Relaxed point defects in Cd4Se3S (Pmn21)

Each is one defect in a periodic cell, named by the atoms that it adds and removes. Nearby atoms may have rearranged, and its site needn't be the most stable one. Unless it was free, the lattice is the bulk crystal's, which may come from another functional.

One interstitial O atom (Cd24OS6Se18, charge -2), loosely relaxed in r2SCAN:
49
Lattice="0 7.4396 -6.9993 8.5893 0 -6.9993 -8.5893 -7.4396 -6.9993" pbc="T T T"
Cd 2.21 2.433 -17.558
Cd 0.063 -1.186 -17.525
Se -0.087 1.337 -16.795
Se -2.128 -2.47 -16.622
O 2.172 -0.08 -14.883
Cd 3.929 1.005 -14.199
Cd 2.138 -2.086 -14.064
Cd 0.401 0.926 -14.134
Cd -4.275 1.35 -14.039
Cd 0.054 -6.209 -13.936
Cd -2.191 -2.414 -13.947
Cd 6.527 4.893 -13.923
Se -1.909 2.273 -13.272
Se -2.18 -4.952 -13.166
Se -4.359 -1.153 -13.077
S -0.149 -1.367 -12.978
Se 2.158 2.645 -12.953
Cd -6.42 -5.097 -10.554
Cd -2.1 2.437 -10.648
Cd -2.29 -4.891 -10.51
Cd -0.064 -1.302 -10.482
Cd 6.359 2.458 -10.528
Cd 4.33 6.282 -10.453
Cd 4.325 -1.211 -10.379
Cd -4.445 -1.063 -10.363
Cd 2.199 2.486 -10.361
Se -6.477 -2.627 -9.762
S -4.207 1.38 -9.764
S -4.316 -6.193 -9.627
Se 2.138 -2.49 -9.579
Se 0.009 1.208 -9.581
S 4.299 1.236 -9.61
Se -2.1 4.902 -9.581
Se -2.272 -2.423 -9.542
Se 2.17 5.021 -9.548
Cd 4.277 1.27 -7.083
Cd -1.973 -2.614 -6.89
Cd 2.147 -2.393 -6.929
Cd -0.169 1.181 -6.939
Cd 2.063 5.022 -6.886
Se -6.427 -4.781 -6.227
Se -2.365 2.386 -6.166
Se 2.071 2.438 -6.206
S 0.04 -1.221 -6.104
Se 4.366 -1.184 -6.112
S -0.038 6.231 -6.116
Se -4.056 -1.352 -5.965
Cd -0.003 -1.271 -3.561
Se -0.054 1.207 -2.621

One interstitial O atom (Cd24OS6Se18, charge +2, atomic moments summing to 1.4 μB), loosely relaxed in r2SCAN:
49
Lattice="0 7.4396 -6.9993 8.5893 0 -6.9993 -8.5893 -7.4396 -6.9993" pbc="T T T"
Cd -0.045 -1.259 -17.581
Cd 2.143 2.431 -17.535
Se -2.209 -2.463 -16.655
Se -0.054 1.229 -16.676
Cd 4.249 1.652 -14.23
Cd -0.077 1.127 -14.053
Cd -4.343 1.235 -14.146
Cd -0.062 -6.324 -13.991
Cd 1.823 -2.574 -14.015
Cd -2.201 -2.463 -14.007
Cd 6.506 5.006 -13.978
Se -2.167 -4.968 -13.154
S -0.122 -1.24 -13.156
Se -2.2 2.461 -13.155
Se -4.348 -1.203 -13.132
Se 2.051 2.426 -13.112
O 3.427 -1.633 -12.684
Cd -0.023 -1.217 -10.631
Cd -6.433 -4.976 -10.454
Cd -2.264 -5.005 -10.517
Cd -4.343 -1.154 -10.497
Cd -2.219 2.435 -10.511
Cd 2.154 2.473 -10.45
Cd 4.252 6.288 -10.516
Cd 6.348 2.461 -10.441
Cd 4.2 -1.171 -10.043
S -4.343 -6.191 -9.676
Se -2.187 -2.467 -9.696
S -4.337 1.27 -9.686
Se 2.031 -2.525 -9.595
Se -6.463 -2.449 -9.605
Se -0.041 1.224 -9.644
S 4.238 1.285 -9.608
Se -2.177 4.943 -9.649
Se 2.124 4.974 -9.636
Cd -1.814 -2.607 -7.139
Cd 0.023 1.174 -7.006
Cd 4.247 1.29 -7.038
Cd 2.067 4.992 -6.985
Cd 2.077 -2.482 -6.94
Se -6.496 -5.026 -6.166
Se 4.277 -1.237 -6.181
S 0.017 -1.228 -6.113
Se -2.134 2.47 -6.121
Se 2.109 2.494 -6.107
S -0.02 6.17 -6.13
Se -3.649 -0.826 -5.933
Cd -0.008 -1.238 -3.554
Se -0.05 1.229 -2.639

One interstitial O atom (Cd24OS6Se18, charge -1, atomic moments summing to 0.8 μB), relaxed in r2SCAN:
49
Lattice="0 7.4396 -6.9993 8.5893 0 -6.9993 -8.5893 -7.4396 -6.9993" pbc="T T T"
Cd 0.001 -1.166 -17.586
Cd 2.219 2.441 -17.553
Se -0.088 1.341 -16.788
Se -2.141 -2.451 -16.635
O 2.174 -0.037 -14.814
Cd 4.111 1.007 -14.204
Cd 0.219 0.926 -14.141
Cd -2.198 -2.456 -13.973
Cd -4.295 1.341 -14.05
Cd 0.016 -6.232 -13.944
Cd 2.131 -2.164 -13.942
Cd 6.503 4.893 -13.924
Se -2.204 -4.975 -13.163
Se -4.368 -1.178 -13.151
Se -1.974 2.314 -13.234
S -0.152 -1.365 -13.001
Se 2.16 2.47 -13.048
Cd -2.082 2.474 -10.6
Cd -2.3 -4.882 -10.517
Cd -0.04 -1.274 -10.489
Cd -4.345 -1.056 -10.481
Cd 6.36 2.471 -10.504
Cd 4.307 6.309 -10.454
Cd -6.42 -4.96 -10.444
Cd 4.34 -1.185 -10.359
Cd 2.215 2.432 -10.413
S -4.203 1.367 -9.761
Se -6.464 -2.427 -9.659
S -4.332 -6.159 -9.628
Se 2.151 -2.487 -9.604
Se -2.244 -2.417 -9.566
Se 0.021 1.218 -9.565
S 4.304 1.247 -9.584
Se -2.083 4.938 -9.58
Se 2.171 4.972 -9.61
Cd 2.135 -2.491 -6.962
Cd 4.23 1.243 -7.047
Cd -1.973 -2.592 -6.916
Cd -0.098 1.157 -6.914
Cd 2.045 4.992 -6.949
Se -6.452 -4.833 -6.209
S 0.064 -1.267 -6.11
Se 4.317 -1.235 -6.114
Se -2.296 2.382 -6.15
Se 2.079 2.469 -6.107
S -0.038 6.209 -6.147
Se -4.079 -1.347 -5.968
Cd 0.021 -1.241 -3.563
Se -0.035 1.24 -2.623

One interstitial O atom (Cd24OS6Se18, charge +1, atomic moments summing to 0.7 μB), loosely relaxed in r2SCAN:
49
Lattice="0 7.4396 -6.9993 8.5893 0 -6.9993 -8.5893 -7.4396 -6.9993" pbc="T T T"
Cd 2.257 2.49 -17.486
Cd 0.006 -1.193 -17.431
Se -2.168 -2.488 -16.676
Se -0.005 1.347 -16.741
Cd -2.335 -2.766 -14.102
Cd 2.359 -2.736 -14.089
O 0.012 -0.591 -14.074
Cd -4.228 1.175 -14.135
Cd 4.281 1.272 -14.112
Cd -0.002 1.677 -14.143
Cd 0 -6.411 -13.995
Cd 6.527 4.966 -13.938
Se -2.168 -5.152 -13.127
S -0.021 -1.778 -13.054
Se -4.249 -1.262 -13.123
Se -2.217 2.527 -13.096
Se 2.198 2.526 -13.087
Cd -6.41 -5.024 -10.505
Cd -2.263 -4.95 -10.496
Cd 0.009 -1.217 -10.477
Cd -4.277 -1.139 -10.469
Cd 4.308 -1.142 -10.453
Cd 6.399 2.425 -10.508
Cd 4.272 6.281 -10.488
Cd -2.202 2.503 -10.432
Cd 2.217 2.501 -10.431
S -4.307 -6.191 -9.654
Se -6.418 -2.494 -9.671
Se 0 1.256 -9.659
S 4.291 1.268 -9.653
Se -2.156 -2.459 -9.614
Se 2.163 -2.456 -9.626
S -4.284 1.26 -9.645
Se -2.148 5.003 -9.598
Se 2.141 4.997 -9.586
Cd 4.229 1.186 -7.121
Cd -2.141 -2.394 -6.95
Cd 2.105 -2.416 -6.965
Cd -0.007 1.142 -6.995
Cd 2.073 4.982 -6.93
Se -2.146 2.436 -6.151
Se 2.133 2.448 -6.15
Se -6.42 -5.135 -6.131
S -0.01 -1.26 -6.144
Se -4.359 -1.19 -6.114
Se 4.312 -1.249 -6.13
S 0.006 6.132 -6.022
Cd 0.002 -1.256 -3.596
Se -0.01 1.214 -2.63

One interstitial O atom (Cd48OS12Se36), relaxed in r2SCAN:
97
Lattice="8.5893 7.4396 -6.9993 -8.5893 7.4396 -6.9993 0 14.8792 6.9993" pbc="T T T"
Cd 0.013 21.092 -10.692
Cd 0.015 13.595 -10.622
Se -2.144 12.386 -9.691
Se 2.176 12.393 -9.685
Se 0.017 23.529 -9.695
Se 0.008 16.052 -9.622
Cd 4.264 8.578 -7.151
Cd -4.243 8.575 -7.149
Cd -4.317 16.123 -7.123
Cd 4.33 16.122 -7.12
Cd -6.315 12.173 -6.977
Cd 6.333 12.17 -6.977
Cd -2.082 12.441 -7.045
Cd 2.106 12.441 -7.041
Cd 0.007 16.011 -6.967
Cd -2.079 19.833 -7.036
Cd 2.1 19.83 -7.038
Cd 0.016 23.418 -7.027
Cd 0.013 8.531 -6.926
Se -2.149 9.914 -6.244
Se 2.174 9.918 -6.24
S 0.011 13.596 -6.162
Se 4.301 13.647 -6.161
Se -4.28 13.651 -6.156
Se -2.148 17.329 -6.16
Se 2.169 17.326 -6.153
S 0.011 21.027 -6.175
Se -2.101 24.754 -6.154
S 0.01 28.45 -6.168
Se -6.389 9.698 -6.111
Se 6.409 9.704 -6.107
Se 2.132 24.756 -6.149
Cd -2.278 9.962 -3.612
Cd 2.295 9.969 -3.606
Cd 0.011 13.604 -3.615
Cd 0.014 21.045 -3.625
Cd -4.27 6.272 -3.515
Cd 4.291 6.267 -3.511
Cd -6.381 9.843 -3.457
Cd 6.399 9.854 -3.452
Cd -4.299 13.739 -3.493
Cd 4.322 13.741 -3.504
Cd -2.186 17.341 -3.498
Cd 2.21 17.342 -3.489
Cd -6.374 17.367 -3.474
Cd 6.402 17.362 -3.471
Cd -4.26 21.144 -3.503
Cd 4.28 21.147 -3.503
Cd -2.165 24.732 -3.49
Cd 2.188 24.742 -3.484
Cd 0.005 6.274 -3.255
Se 0.007 8.871 -2.861
S -4.26 8.673 -2.661
S 4.281 8.673 -2.664
Se -6.441 12.388 -2.693
Se -2.16 12.433 -2.66
Se 2.185 12.441 -2.66
Se 6.465 12.397 -2.693
S -4.289 16.146 -2.664
Se 0.011 16.086 -2.679
S 4.315 16.145 -2.664
S -4.285 23.553 -2.69
S 4.307 23.556 -2.691
Se -2.177 4.927 -2.616
Se 2.188 4.924 -2.619
Se -2.124 19.842 -2.621
Se 2.149 19.843 -2.615
Se -6.426 19.87 -2.647
Se 6.443 19.868 -2.647
Se 0.015 23.497 -2.609
O 0.035 6.869 -0.331
Cd 0.005 9.033 -0.224
Cd -4.297 16.146 -0.115
Cd 4.318 16.151 -0.113
Cd 0.009 1.092 -0.023
Cd -2.127 12.46 -0.002
Cd 2.146 12.466 0
Cd 0.007 15.99 -0.024
Cd -6.482 19.825 0.011
Cd 6.496 19.828 0.012
Cd -1.991 19.851 0.05
Cd 2.005 19.851 0.054
S 0.006 5.698 0.772
S 0.009 13.594 0.825
Se -4.324 13.669 0.835
Se 4.344 13.672 0.836
Se -2.121 17.317 0.828
Se 2.135 17.315 0.826
Se -4.252 21.011 0.838
Se 4.264 21.012 0.836
Se -2.178 9.969 0.873
Se 2.187 9.97 0.868
S 0.006 21.065 1.044
Cd 0.005 13.621 3.371
Cd -2.186 17.322 3.476
Cd 2.205 17.316 3.476
Se 0.007 16.089 4.33

One interstitial B atom (BCd24S6Se18, charge +3), loosely relaxed in r2SCAN:
49
Lattice="0 7.4396 -6.9993 8.5893 0 -6.9993 -8.5893 -7.4396 -6.9993" pbc="T T T"
Cd 0.025 -1.274 -17.638
Cd 2.189 2.411 -17.428
Se -2.132 -2.457 -16.699
Se -0.045 1.211 -16.729
Cd 2.114 -2.821 -14.201
Cd -2.57 -2.709 -14.179
Cd -4.386 1.243 -14.202
Cd -0.333 1.301 -14.179
Cd 4.495 1.441 -14.234
Cd 0.019 -6.374 -14.08
Cd 6.554 4.968 -14.064
Se -2.064 -5.009 -13.174
Se -4.333 -1.169 -13.133
Se 3.82 -0.981 -13.065
S 0.531 -0.948 -13.078
Se -2.329 2.55 -13.134
B 2.092 -0.016 -12.977
Se 2.087 1.981 -13.032
Cd -6.383 -5.026 -10.595
Cd -2.244 -5.011 -10.561
Cd 0.061 -1.212 -10.473
Cd -4.316 -1.129 -10.488
Cd -2.186 2.487 -10.482
Cd 4.297 6.292 -10.465
Cd 6.397 2.44 -10.437
Cd 4.267 -1.137 -10.342
Cd 2.211 2.453 -10.288
Se -2.139 -2.463 -9.791
S -4.307 -6.174 -9.7
Se -6.422 -2.507 -9.748
S -4.276 1.266 -9.694
Se -2.174 4.986 -9.701
Se 2.162 4.979 -9.659
Se 2.146 -2.525 -9.569
Se -0.034 1.247 -9.614
S 4.312 1.261 -9.601
Cd -1.665 -2.665 -7.273
Cd 4.351 1.235 -7.056
Cd 2.141 -1.926 -7.049
Cd -0.012 1.213 -6.971
Cd 2.075 4.982 -6.998
Se 2.178 2.455 -6.218
S 0 6.157 -6.165
Se -6.489 -5.099 -6.068
S -0.038 -1.217 -6.104
Se 4.4 -1.24 -6.11
Se -2.099 2.517 -6.081
Cd 0.009 -1.247 -3.529
Se 0.023 1.238 -2.692

One interstitial B atom (BCd24S6Se18, charge +1), loosely relaxed in r2SCAN:
49
Lattice="0 7.4396 -6.9993 8.5893 0 -6.9993 -8.5893 -7.4396 -6.9993" pbc="T T T"
Cd -0.064 -1.258 -17.616
Cd 2.15 2.402 -17.606
Se -2.232 -2.474 -16.686
Se -0.026 1.235 -16.669
Cd 4.613 1.685 -14.392
Cd -0.115 0.938 -14.059
Cd -4.38 1.293 -14.139
Cd 0.038 -6.153 -14.02
Cd -2.398 -2.519 -14.047
Cd 1.992 -2.206 -13.968
Cd 6.59 5.17 -14.049
S -0.358 -1.388 -13.166
Se -4.483 -1.17 -13.179
B 3.151 -0.49 -13.185
Se -2.136 2.43 -13.233
Se -2.143 -4.969 -13.098
Se 2.344 1.373 -12.97
Cd -0.162 -1.28 -10.675
Cd -2.184 2.414 -10.614
Cd -6.452 -4.986 -10.51
Cd -2.257 -5 -10.458
Cd -4.458 -1.225 -10.529
Cd 6.351 2.441 -10.466
Cd 4.216 6.261 -10.466
Cd 2.22 2.31 -10.342
Cd 4.305 -1.171 -10.219
Se 2.073 -2.483 -9.759
S -4.312 1.256 -9.794
S -4.367 -6.205 -9.684
Se -2.139 4.892 -9.664
Se 2.087 4.87 -9.742
Se -6.565 -2.507 -9.635
Se -2.293 -2.47 -9.646
Se -0.058 1.164 -9.644
S 4.326 1.245 -9.484
Cd 2.078 -1.925 -7.238
Cd 1.981 4.988 -7.069
Cd -2.124 -2.53 -7.046
Cd -0.047 1.182 -6.986
Cd 4.295 1.287 -6.939
Se -6.443 -4.788 -6.22
S -0.034 -1.256 -6.179
Se 2.095 2.492 -6.166
S 0.022 6.329 -6.161
Se 4.297 -1.259 -6.143
Se -2.015 2.721 -6.113
Se -3.514 -0.623 -5.783
Cd -0.027 -1.26 -3.621
Se -0.046 1.195 -2.673

One interstitial B atom (BCd24S6Se18, charge -1), relaxed in r2SCAN:
49
Lattice="0 7.4396 -6.9993 8.5893 0 -6.9993 -8.5893 -7.4396 -6.9993" pbc="T T T"
Cd 0.057 -1.231 -17.627
Cd 2.153 2.458 -17.37
Se -0.097 1.241 -16.609
Cd -1.615 -2.641 -14.265
Se -3.572 -0.806 -14.312
Cd 4.175 1.237 -14.056
Cd -0.064 -6.321 -13.991
Cd -0.109 1.154 -13.953
Cd 2.13 -2.473 -13.918
Cd 6.266 4.999 -13.841
Se -2.185 -4.942 -13.158
S 0.101 -1.23 -13.054
Se 2.053 2.47 -13.089
S 8.373 6.199 -13.145
Se -2.141 2.603 -13.037
B -4.799 -1.363 -12.927
Cd -4.353 -1.078 -10.784
Cd -6.525 -4.841 -10.571
Cd -2.22 -4.847 -10.498
Cd -0.064 -1.276 -10.506
Cd 6.345 2.276 -10.53
Cd 4.216 -1.172 -10.418
Cd -2.31 2.493 -10.373
Cd 2.152 2.461 -10.427
Cd 4.253 6.3 -10.018
Se 6.539 4.808 -9.871
S -4.389 -5.951 -9.791
Se -0.083 1.228 -9.655
Se -2.264 -2.369 -9.601
S -4.369 1.241 -9.582
S 4.224 1.23 -9.57
Se 2.086 -2.465 -9.519
Se -6.45 -2.413 -9.536
Se 2.031 4.92 -9.529
Se -2.242 4.998 -9.522
Cd -4.304 -5.672 -7.263
Cd -2.089 -2.371 -6.973
Cd -0.081 1.136 -7.009
Cd 4.208 1.222 -7.001
Cd 2.093 -2.419 -6.845
Cd 2.016 5.086 -6.784
Se -2.237 2.423 -6.171
Se 2.016 2.452 -6.195
Se -6.522 -4.999 -6.053
Se -4.303 -1.219 -6.06
S -0.031 -1.229 -6.081
Se 4.187 -1.166 -5.851
Cd -0.049 -1.304 -3.531
Se -0.011 1.192 -2.634

One interstitial B atom (BCd24S6Se18, charge +2, atomic moments summing to 0.5 μB), loosely relaxed in r2SCAN:
49
Lattice="0 7.4396 -6.9993 8.5893 0 -6.9993 -8.5893 -7.4396 -6.9993" pbc="T T T"
Cd 0.025 -1.246 -17.617
Cd 2.195 2.439 -17.411
Se -2.129 -2.452 -16.685
Se -0.05 1.239 -16.718
Cd 2.13 -2.775 -14.182
Cd -4.382 1.25 -14.183
Cd -0.314 1.299 -14.151
Cd 4.518 1.426 -14.244
Cd 0.019 -6.365 -14.068
Cd -2.479 -2.668 -14.14
Cd 6.543 4.965 -14.037
Se -2.088 -5.019 -13.164
Se -4.317 -1.172 -13.135
Se 3.897 -0.986 -13.057
S 0.566 -0.933 -13.096
Se 2.123 2.028 -13.084
Se -2.325 2.548 -13.114
B 2.15 0.011 -13.011
Cd -6.386 -5.016 -10.595
Cd 0.039 -1.252 -10.59
Cd -2.249 -4.972 -10.536
Cd -4.305 -1.13 -10.481
Cd -2.144 2.468 -10.465
Cd 4.297 6.297 -10.474
Cd 4.286 -1.148 -10.401
Cd 6.374 2.437 -10.435
Cd 2.209 2.466 -10.411
S -4.31 -6.168 -9.69
Se -6.423 -2.499 -9.745
Se -2.156 -2.445 -9.738
S -4.269 1.273 -9.706
Se -2.16 4.974 -9.674
Se 2.147 -2.508 -9.595
Se -0.001 1.211 -9.64
S 4.292 1.256 -9.616
Se 2.165 4.981 -9.649
Cd -1.95 -2.519 -7.156
Cd 4.326 1.206 -7.077
Cd 2.09 -2.149 -7.025
Cd 0.012 1.157 -7.002
Cd 2.076 4.975 -6.995
Se 2.17 2.447 -6.216
S 0.001 6.162 -6.153
Se -6.488 -5.077 -6.063
S -0.06 -1.258 -6.101
Se 4.349 -1.276 -6.124
Se -2.062 2.494 -6.085
Cd 0.012 -1.245 -3.532
Se 0.016 1.246 -2.685

One interstitial B atom (BCd48S12Se36, atomic moments summing to 0.6 μB), relaxed in r2SCAN:
97
Lattice="8.5893 7.4396 -6.9993 -8.5893 7.4396 -6.9993 0 14.8792 6.9993" pbc="T T T"
Cd 0.074 13.601 -10.576
Cd -0.043 21.072 -10.594
Se -2.124 12.41 -9.692
Se 0.002 16.104 -9.674
Se -0.011 23.552 -9.654
Se 2.177 12.412 -9.508
Cd 4.344 16.714 -7.31
Se 5.094 14.081 -7.16
Cd 0.01 8.585 -7.055
Cd -4.291 8.651 -7.058
Cd 4.279 8.721 -7.143
Cd -4.281 16.183 -7.102
Cd -2.091 12.423 -7.047
Cd -6.342 12.455 -7.03
Cd -0.003 16.03 -7.024
Cd -2.094 19.885 -7.027
Cd 2.066 19.893 -6.984
Cd 0.006 23.499 -6.994
Cd 2.072 12.45 -6.778
Se -6.466 9.921 -6.232
Se -2.12 9.915 -6.21
Se -2.115 17.383 -6.153
S -0.014 21.089 -6.155
Se 2.124 9.87 -6.129
Se 6.461 9.872 -6.139
Se -4.22 13.707 -6.137
S -0.076 13.656 -6.136
Se 2.124 17.369 -6.138
Se -2.147 24.788 -6.149
Se 2.158 24.795 -6.141
S 0.038 28.466 -6.133
B 3.89 13.515 -5.866
Cd 0.087 6.191 -3.701
Cd -6.457 9.965 -3.593
Cd -2.152 9.957 -3.571
Cd -0.009 13.635 -3.593
Cd 4.143 13.681 -3.626
Cd -0.01 21.055 -3.601
Cd 4.339 6.318 -3.525
Cd 2.174 9.889 -3.466
Cd 6.39 9.934 -3.459
Cd -4.305 13.729 -3.483
Cd -6.385 17.33 -3.479
Cd 2.244 17.329 -3.467
Cd 6.361 17.335 -3.458
Cd -2.194 17.358 -3.492
Cd -4.28 21.166 -3.492
Cd 4.305 21.165 -3.509
Cd -2.206 24.76 -3.488
Cd 2.221 24.834 -3.482
Cd -4.25 6.304 -3.261
Se -2.024 4.851 -2.841
S -4.312 8.846 -2.806
Se 2.211 4.979 -2.684
Se -0.035 8.629 -2.665
S 4.297 8.711 -2.652
Se 6.358 12.458 -2.683
S -4.283 16.139 -2.667
Se 0.017 16.122 -2.679
S 4.296 16.08 -2.662
Se 2.165 19.85 -2.677
Se 0.023 23.546 -2.698
S 4.301 23.575 -2.683
Se -6.465 12.44 -2.642
Se -2.159 12.437 -2.633
Se 2.068 12.371 -2.555
Se -6.402 19.837 -2.615
Se -2.15 19.857 -2.616
Se 6.44 19.855 -2.636
S -4.282 23.559 -2.623
Cd -1.544 4.707 -0.249
Cd -4.309 16.12 -0.122
Cd 4.3 16.119 -0.116
Cd -0.006 1.084 0
Cd -0.022 8.587 -0.012
Cd -2.017 12.55 0.013
Cd 0.057 16.07 -0.034
Cd -6.42 19.875 0.044
Cd 2.139 19.871 -0.023
Cd 6.516 19.861 0.023
Cd 2.092 12.407 0.074
Cd -2.123 19.875 0.054
S 0.16 6.19 0.849
Se -4.293 13.658 0.836
Se -2.132 17.321 0.766
S 0.026 21.059 0.767
Se 4.321 21.129 0.819
Se 2.132 9.889 0.868
Se -2.054 10.053 0.884
S 0.051 13.7 0.889
Se 4.3 13.659 0.861
Se 2.177 17.373 0.852
Se -4.272 21.105 1.002
Cd 0.032 13.595 3.433
Cd -2.17 17.207 3.4
Cd 2.228 17.324 3.513
Se 0.031 16.076 4.347

One interstitial Co atom (Cd24CoS6Se18, charge +3, atomic moments summing to 3.5 μB), loosely relaxed in r2SCAN:
49
Lattice="0 7.4396 -6.9993 8.5893 0 -6.9993 -8.5893 -7.4396 -6.9993" pbc="T T T"
Cd -0.002 -1.294 -17.578
Cd 2.084 2.185 -17.355
Se -2.175 -2.467 -16.668
Se -0.154 1.161 -16.544
Cd -4.374 1.115 -14.211
Cd -0.104 -6.367 -14.061
Cd 1.896 -2.372 -14.113
Cd -2.168 -2.462 -14.032
Cd 4.196 1.335 -14.033
Cd 6.538 4.957 -13.975
Cd -0.105 1.162 -13.899
Se -2.132 -4.971 -13.162
Se -4.32 -1.253 -13.102
S -0.108 -1.238 -13.131
Se 2.024 2.488 -13.124
Se -2.487 2.611 -12.965
Cd 0.15 -1.358 -10.602
Cd 4.289 6.256 -10.598
Cd -6.398 -4.999 -10.526
Cd -2.254 -4.993 -10.532
Cd -4.202 -1.203 -10.453
Cd 2.162 2.505 -10.464
Cd 6.409 2.471 -10.516
Cd 4.469 -1.011 -10.4
Cd -2.176 2.386 -10.265
Se 2.374 -2.623 -9.864
S -4.323 -6.222 -9.709
Se -6.409 -2.48 -9.69
Se -2.057 -2.509 -9.669
Se 0.038 1.125 -9.665
S 4.286 1.344 -9.651
S -4.319 1.168 -9.561
Se -2.067 4.961 -9.638
Se 2.174 4.999 -9.623
Cd 2.163 -2.496 -7.152
Cd -1.989 -2.408 -7.063
Cd 4.292 1.277 -7.101
Cd 0.006 1.117 -7.014
Cd 2.085 4.971 -6.981
S 0.094 -1.297 -6.21
Se 4.307 -1.239 -6.237
Se -2.162 2.414 -6.166
Se 2.123 2.451 -6.163
Se -6.418 -4.928 -6.086
Se -4.315 -1.337 -6.114
S 0.016 6.179 -6.119
Co -4.561 -3.588 -5.205
Cd 0.064 -1.267 -3.667
Se 0.006 1.211 -2.676

One interstitial Co atom (Cd24CoS6Se18, charge +1, atomic moments summing to 1.9 μB), relaxed in r2SCAN:
49
Lattice="0 7.4396 -6.9993 8.5893 0 -6.9993 -8.5893 -7.4396 -6.9993" pbc="T T T"
Cd -0.03 -1.291 -17.586
Cd 2.044 2.577 -17.349
Se -2.19 -2.462 -16.609
Se -0.046 1.18 -16.613
Cd -4.177 1.322 -14.332
Cd -0.032 -6.326 -14.003
Cd -2.108 -2.406 -13.965
Cd 0.017 1.122 -13.96
Cd 4.278 1.24 -14.001
Cd 6.464 4.972 -13.985
Cd 2.098 -2.509 -13.905
Se -2.134 -4.935 -13.181
Se 2.129 2.484 -13.155
S 0.008 -1.281 -13.121
Se -4.367 -1.161 -13.101
Se -2.125 2.452 -13.119
Co -4.877 0.897 -11.735
Cd -2.179 -5 -10.552
Cd -0.019 -1.204 -10.584
Cd -6.449 -4.996 -10.518
Cd 4.311 -1.13 -10.498
Cd 2.211 2.468 -10.492
Cd 6.37 2.468 -10.481
Cd 4.28 6.249 -10.524
Cd -2.144 2.503 -10.444
Cd -4.29 -1.379 -10.34
S -4.308 -6.18 -9.787
S -4.272 1.263 -9.657
S 4.284 1.265 -9.655
Se -6.506 -2.523 -9.563
Se -2.095 -2.523 -9.602
Se 2.141 -2.387 -9.619
Se 0.015 1.245 -9.628
Se -2.159 5.001 -9.637
Se 2.141 4.977 -9.647
Cd 4.293 1.28 -7.106
Cd 2.094 -2.424 -6.958
Cd 0.015 1.173 -6.975
Cd 2.036 5.008 -7.007
Cd -2.052 -2.461 -6.945
Se -4.289 -1.261 -6.157
Se 4.294 -1.198 -6.165
Se 2.149 2.504 -6.156
Se -6.423 -5.087 -6.104
S 0.007 -1.233 -6.135
Se -2.148 2.46 -6.144
S -0.042 6.17 -6.124
Cd 0.001 -1.244 -3.591
Se -0.031 1.226 -2.643

One interstitial Co atom (Cd24CoS6Se18, charge -1), relaxed in r2SCAN:
49
Lattice="0 7.4396 -6.9993 8.5893 0 -6.9993 -8.5893 -7.4396 -6.9993" pbc="T T T"
Cd 0.028 -1.285 -17.602
Cd 2.126 2.434 -17.354
Se -2.168 -2.466 -16.617
Se -0.097 1.176 -16.64
Cd 4.305 1.188 -14.173
Cd -4.083 1.394 -14.192
Cd 0.016 -6.341 -13.985
Cd 0.094 1.098 -14.006
Cd 6.435 4.943 -14.021
Cd -2.214 -2.369 -13.931
Cd 2.03 -2.647 -13.847
Se -2.118 -4.947 -13.191
Se 2.205 2.466 -13.18
Se -1.931 2.592 -13.24
S -0.027 -1.28 -13.134
Se -4.415 -1.098 -13.15
Co -4.899 0.825 -11.701
Cd -0.054 -1.199 -10.597
Cd -2.176 2.495 -10.621
Cd -6.443 -5.021 -10.484
Cd -2.222 -4.991 -10.547
Cd 4.284 -1.166 -10.527
Cd 2.215 2.445 -10.526
Cd 6.364 2.473 -10.495
Cd 4.301 6.27 -10.488
Cd -4.405 -1.283 -10.376
S -4.31 -6.179 -9.701
Se -2.179 -2.484 -9.686
Se 2.103 -2.446 -9.681
S 4.284 1.238 -9.658
S -4.179 1.319 -9.711
Se 0.004 1.268 -9.663
Se -2.16 4.99 -9.675
Se 2.132 4.964 -9.692
Se -6.539 -2.582 -9.514
Cd 4.305 1.276 -7.101
Cd 2.091 -2.456 -7.024
Cd -2.058 -2.349 -7.043
Cd 0.031 1.221 -7.007
Cd 2.063 5.043 -7.03
Se -4.337 -1.278 -6.181
S 0.037 -1.192 -6.187
Se 4.276 -1.21 -6.159
Se -2.166 2.434 -6.157
S -0.072 6.123 -6.15
Se -6.388 -5.174 -6.08
Se 2.166 2.519 -6.146
Cd -0.011 -1.249 -3.636
Se -0.053 1.201 -2.65

One interstitial Co atom (Cd24CoS6Se18, atomic moments summing to 1.2 μB), loosely relaxed in r2SCAN:
49
Lattice="0 7.4396 -6.9993 8.5893 0 -6.9993 -8.5893 -7.4396 -6.9993" pbc="T T T"
Cd -0.022 -1.295 -17.601
Cd 2.088 2.441 -17.384
Se -2.197 -2.473 -16.619
Se -0.09 1.172 -16.644
Cd -4.106 1.347 -14.261
Cd 4.3 1.225 -14.077
Cd -0.021 -6.331 -13.999
Cd -2.154 -2.378 -13.956
Cd 0.079 1.102 -14.003
Cd 6.445 4.956 -14.018
Cd 2.073 -2.589 -13.851
Se -2.135 -4.932 -13.195
Se 2.176 2.483 -13.176
Se -1.991 2.551 -13.226
S -0.002 -1.283 -13.13
Se -4.381 -1.141 -13.126
Co -4.785 0.881 -11.695
Cd -2.211 -4.975 -10.555
Cd -0.044 -1.217 -10.589
Cd -2.133 2.504 -10.585
Cd -6.444 -5.031 -10.507
Cd 4.286 -1.164 -10.521
Cd 2.224 2.454 -10.515
Cd 6.367 2.463 -10.491
Cd 4.28 6.256 -10.52
Cd -4.457 -1.329 -10.355
S -4.304 -6.188 -9.747
Se -2.192 -2.472 -9.683
Se 2.115 -2.463 -9.678
Se 0.023 1.25 -9.665
S 4.286 1.237 -9.665
S -4.179 1.311 -9.669
Se -2.163 4.992 -9.67
Se 2.128 4.969 -9.673
Se -6.581 -2.591 -9.511
Cd 4.297 1.278 -7.113
Cd -2.045 -2.381 -7.041
Cd 2.088 -2.436 -7.021
Cd 0.035 1.208 -7.012
Cd 2.049 5.035 -7.019
Se -4.308 -1.265 -6.182
S 0.028 -1.2 -6.178
Se 4.28 -1.205 -6.176
Se -2.142 2.451 -6.151
Se 2.163 2.519 -6.155
Se -6.404 -5.141 -6.121
S -0.067 6.149 -6.146
Cd -0.013 -1.253 -3.629
Se -0.046 1.202 -2.652
